Relaxed point defects in CuLuY2O6 (P2/c)

Each is one defect in a periodic cell, named by the atoms that it adds and removes. Nearby atoms may have rearranged, and its site needn't be the most stable one. Unless it was free, the lattice is the bulk crystal's, which may come from another functional.

One O vacancy (Cu12Lu12O71Y24, net moment 2 μB), relaxed in r2SCAN:
119
Lattice="-0.0585 0 13.4886 -10.6517 0 -13.4981 -16.0068 -10.5322 -13.5029" pbc="T T T"
Y -23.704 -9.484 -21.638
O -22.285 -7.715 -21.648
Cu -26.68 -10.53 -20.294
Cu -21.316 -7.032 -20.259
O -22.879 -9.827 -19.548
O -20.304 -9.847 -18.849
O -22.683 -8.085 -17.101
O -17.34 -4.553 -17.104
Lu -21.319 -9.817 -16.877
O -19.959 -8.067 -16.697
Y -18.467 -8.063 -15.086
O -22.285 -9.83 -14.886
O -17.041 -6.34 -14.908
O -17.063 -9.835 -14.825
O -25.037 -9.803 -14.335
O -19.712 -9.852 -14.158
O -19.722 -6.319 -14.188
O -14.432 -2.817 -14.185
Cu -21.314 -7.002 -13.538
Cu -15.951 -7.041 -13.469
Cu -15.954 -10.491 -13.41
O -17.541 -7.671 -12.48
Y -24.065 -9.476 -12.209
O -20.376 -7.727 -12.145
O -15.096 -4.214 -12.088
O -14.845 -7.828 -11.997
Y -13.544 -5.98 -11.957
Y -18.932 -5.942 -11.973
Y -13.59 -2.499 -11.957
Y -18.841 -9.494 -11.93
Lu -16.296 -7.516 -10.431
Lu -10.942 -0.925 -10.373
O -23.018 -9.479 -10.256
O -17.266 -9.478 -10.276
O -12.084 -5.986 -10.296
O -17.488 -5.768 -10.31
O -12.137 -2.655 -10.291
Lu -21.447 -7.74 -10.211
O -20.053 -9.475 -9.965
Lu -10.667 -4.295 -10.035
Lu -16.017 -4.157 -10.047
O -14.754 -5.962 -9.947
O -9.405 -2.47 -9.916
Y -18.489 -9.482 -8.334
O -17.007 -7.656 -8.267
Y -18.569 -5.967 -8.301
Y -13.23 -6.013 -8.331
Y -13.21 -2.481 -8.279
Y -7.878 -2.44 -8.316
O -11.637 -0.731 -8.212
O -11.726 -4.249 -8.087
O -14.454 -7.812 -7.496
O -14.505 -4.218 -7.486
O -9.145 -4.213 -7.489
O -9.061 -0.63 -7.477
O -19.781 -7.752 -7.436
Cu -16.039 -7.036 -6.827
Cu -10.71 -3.524 -6.749
O -17.621 -9.828 -6.149
O -12.279 -6.352 -6.072
O -17.619 -6.332 -6.118
O -6.936 -2.781 -6.056
O -12.28 -2.811 -6.047
O -15.068 -6.357 -5.414
O -9.665 -6.326 -5.396
O -9.696 -2.812 -5.398
O -15.079 -9.864 -5.348
Y -18.863 -8.077 -5.203
Y -13.577 -8.069 -5.174
Y -13.563 -4.572 -5.211
Y -8.183 -4.55 -5.203
Y -8.195 -1.047 -5.175
O -17.368 -8.111 -3.59
O -12.053 -4.569 -3.605
O -12.015 -1.026 -3.554
O -6.673 -1.036 -3.58
Lu -16.057 -6.307 -3.358
Lu -10.688 -6.302 -3.431
Lu -10.697 -2.805 -3.395
Lu -5.321 -2.798 -3.386
Lu -15.979 -9.825 -3.227
O -14.665 -8.041 -3.211
O -14.685 -4.567 -3.227
O -9.328 -4.561 -3.217
O -9.303 -1.101 -3.2
O -3.945 -1.06 -3.173
Y -13.154 -8.018 -1.62
Y -13.192 -4.569 -1.578
Y -7.828 -4.56 -1.584
Y -2.459 -1.05 -1.552
Y -7.81 -1.048 -1.582
O -11.613 -6.307 -1.437
O -11.69 -2.807 -1.4
O -6.332 -2.831 -1.42
O -14.368 -6.302 -0.729
O -9.138 -2.777 -0.658
Cu -10.736 -3.499 0.002
Cu -5.386 -3.519 -0.008
Cu -5.298 -0.027 -0.022
O -12.332 -4.225 0.647
O -12.214 -7.681 0.674
O -6.995 -4.184 0.653
O -6.871 -0.762 0.66
O -1.522 -0.777 1.016
O -9.786 -4.182 1.415
O -4.368 -0.695 1.389
Y -8.263 -2.447 1.58
O -9.541 -0.534 1.588
O -6.786 -2.428 3.21
Lu -5.43 -0.706 3.325
O -9.421 -6.058 3.562
O -4.062 -2.375 3.582
O -6.43 -4.172 5.389
O -6.313 -0.694 5.369
O -3.751 -0.697 6.078
Cu -5.416 -3.489 6.743
Cu -5.327 -0.016 6.763
O -4.392 -2.803 8.107
Y -2.853 -1.04 8.323
